Relaxed crystal structures

Ba4Bi3O10 (I4/mmm), relaxed in r2SCAN:
{"group": "I4/mmm", "cell": {"a": 4.377, "c": 30.91}, "sites": [["Ba", "4e", 0, 0, 0.296], ["Ba", "4e", 0, 0, 0.4305], ["Bi", "2a", 0, 0, 0], ["Bi", "4e", 0, 0, 0.1428], ["O", "4c", 0, 0.5, 0], ["O", "4e", 0, 0, 0.0705], ["O", "4e", 0, 0, 0.2139], ["O", "8g", 0, 0.5, 0.1414]]}

Ba2PbBiO6 (C2/m), relaxed in r2SCAN:
{"group": "C2/m", "cell": {"a": 10.595, "b": 6.11, "c": 6.149, "beta": 125.44}, "sites": [["Ba", "4i", 0.2499, 0, 0.746], ["Pb", "2a", 0, 0, 0], ["Bi", "2d", 0, 0.5, 0.5], ["O", "4i", 0.2521, 0, 0.193], ["O", "8j", 0.0317, 0.2515, 0.2841]]}

BaPb2Bi2 (R-3m), relaxed in r2SCAN:
{"group": "R-3m", "cell": {"a": 4.776, "c": 29.547}, "sites": [["Ba", "3a", 0, 0, 0], ["Pb", "6c", 0, 0, 0.2075], ["Bi", "6c", 0, 0, 0.4087]]}

BaRhBi (C2/m), relaxed in r2SCAN:
{"group": "C2/m", "cell": {"a": 13.073, "b": 4.709, "c": 6.105, "beta": 104.37}, "sites": [["Ba", "4i", 0.1214, 0, 0.3016], ["Rh", "4i", 0.2099, 0, 0.8694], ["Bi", "4i", 0.3914, 0, 0.2035]]}

BaRhBi (Pnma), relaxed in r2SCAN:
{"group": "Pnma", "cell": {"a": 8.239, "b": 5.054, "c": 7.803}, "sites": [["Ba", "4c", 0.031, 0.25, 0.6722], ["Rh", "4c", 0.3235, 0.25, 0.4046], ["Bi", "4c", 0.1652, 0.25, 0.0891]]}

BaRhBi (C2/m), relaxed in PBEsol:
{"group": "C2/m", "cell": {"a": 12.759, "b": 4.697, "c": 5.924, "beta": 104.41}, "sites": [["Ba", "4i", 0.1233, 0, 0.3093], ["Rh", "4i", 0.2061, 0, 0.8713], ["Bi", "4i", 0.3977, 0, 0.2014]]}

Ba10Bi4O3 (I4/mmm), relaxed in r2SCAN:
{"group": "I4/mmm", "cell": {"a": 5.404, "c": 40.235}, "sites": [["Ba", "4c", 0, 0.5, 0], ["Ba", "4e", 0, 0, 0.0683], ["Ba", "4e", 0, 0, 0.2131], ["Ba", "8g", 0, 0.5, 0.1371], ["Bi", "4e", 0, 0, 0.3017], ["Bi", "4e", 0, 0, 0.4322], ["O", "2a", 0, 0, 0], ["O", "4e", 0, 0, 0.1364]]}
